Relaxed structures from a DFT study of the aqueous cleavage of the Si-H bond of Si(OH)3-H by HF; 3 further explicit waters

They can include metastable forms and fragments. Learned potentials proposed many of the starting structures.

The reactants' complex (1 F, 11 H, 6 O and 1 Si atoms, singlet), relaxed in B3LYP-D4 in a continuum of water:
19
pbc="F F F"
O -1.253 -0.883 1.788
Si 0.25 -1.442 1.476
O 1.387 -0.253 1.716
O 0.475 -1.969 -0.048
H 0.488 -2.57 2.389
F -1.945 1.469 0.761
O -0.604 1.598 -1.181
O -0.834 -0.921 -2.202
O 1.926 1.526 -0.337
H -1.542 -0.008 1.427
H 1.41 0.191 2.579
H -0.005 -1.58 -0.82
H -1.333 1.546 -0.133
H 0.353 1.632 -0.889
H -0.704 0.725 -1.637
H -1.748 -1.237 -2.3
H -0.406 -1.109 -3.053
H 1.825 0.926 0.438
H 2.262 2.36 0.026

The products' complex (1 F, 11 H, 6 O and 1 Si atoms, singlet), relaxed in B3LYP-D4 in a continuum of water:
19
pbc="F F F"
O 2.018 1.197 -0.844
Si 0.588 1.761 -0.311
O -0.678 1.178 -1.151
O 0.403 1.622 1.295
H -2.822 1.345 0.971
F 0.637 3.337 -0.615
O -0.699 -1.496 -0.619
O 2.029 -1.535 -1.064
O -0.722 -0.697 2.036
H 2.113 0.217 -0.936
H -0.837 0.204 -1.07
H -1.239 -2.182 -1.04
H 2.363 -1.875 -1.91
H -0.82 -1.112 1.148
H -0.03 0.791 1.642
H 0.24 -1.707 -0.835
H 2.553 -1.991 -0.386
H -3.471 1.519 1.327
H -1.628 -0.576 2.36

An intermediate (1 F, 11 H, 6 O and 1 Si atoms, singlet), relaxed in B3LYP-D4 in a continuum of water:
19
pbc="F F F"
O -0.795 -1.002 -1.263
Si 0.912 -1.043 -1.107
O 1.629 0.391 -0.552
O 0.788 -1.624 0.564
H 1.657 -2.255 -1.532
F 1.06 -0.428 -2.725
O -1.86 0.698 0.377
O -0.189 2.483 -0.428
O -0.716 -0.385 2.361
H -1.56 -0.014 -0.294
H 1.841 0.354 0.393
H 0.645 -2.579 0.63
H -1.079 -0.761 -2.159
H -1.469 0.346 1.274
H -1.288 1.51 0.123
H 0.113 3.134 0.225
H 0.558 1.841 -0.527
H -0.084 -0.88 1.755
H -0.164 0.215 2.886

An intermediate (1 F, 11 H, 6 O and 1 Si atoms, singlet), relaxed in B3LYP-D4 in a continuum of water:
19
pbc="F F F"
O 0.223 0.678 2.304
Si -0.808 1.037 1.045
O -1.445 -0.231 0.142
O 0.747 0.959 -0.05
H -0.977 2.41 0.537
F -2.191 1.156 2.047
O 0.317 1.392 -2.633
O 2.222 -1.217 0.018
O -0.081 -2.509 -0.602
H -0.218 0.605 3.163
H -2.345 -0.479 0.404
H 0.586 1.129 -1.023
H 1.346 0.149 0.018
H -0.418 0.842 -2.95
H 0.04 2.303 -2.819
H 1.469 -1.838 -0.16
H 2.526 -1.431 0.914
H -0.374 -3.23 -0.024
H -0.62 -1.726 -0.331
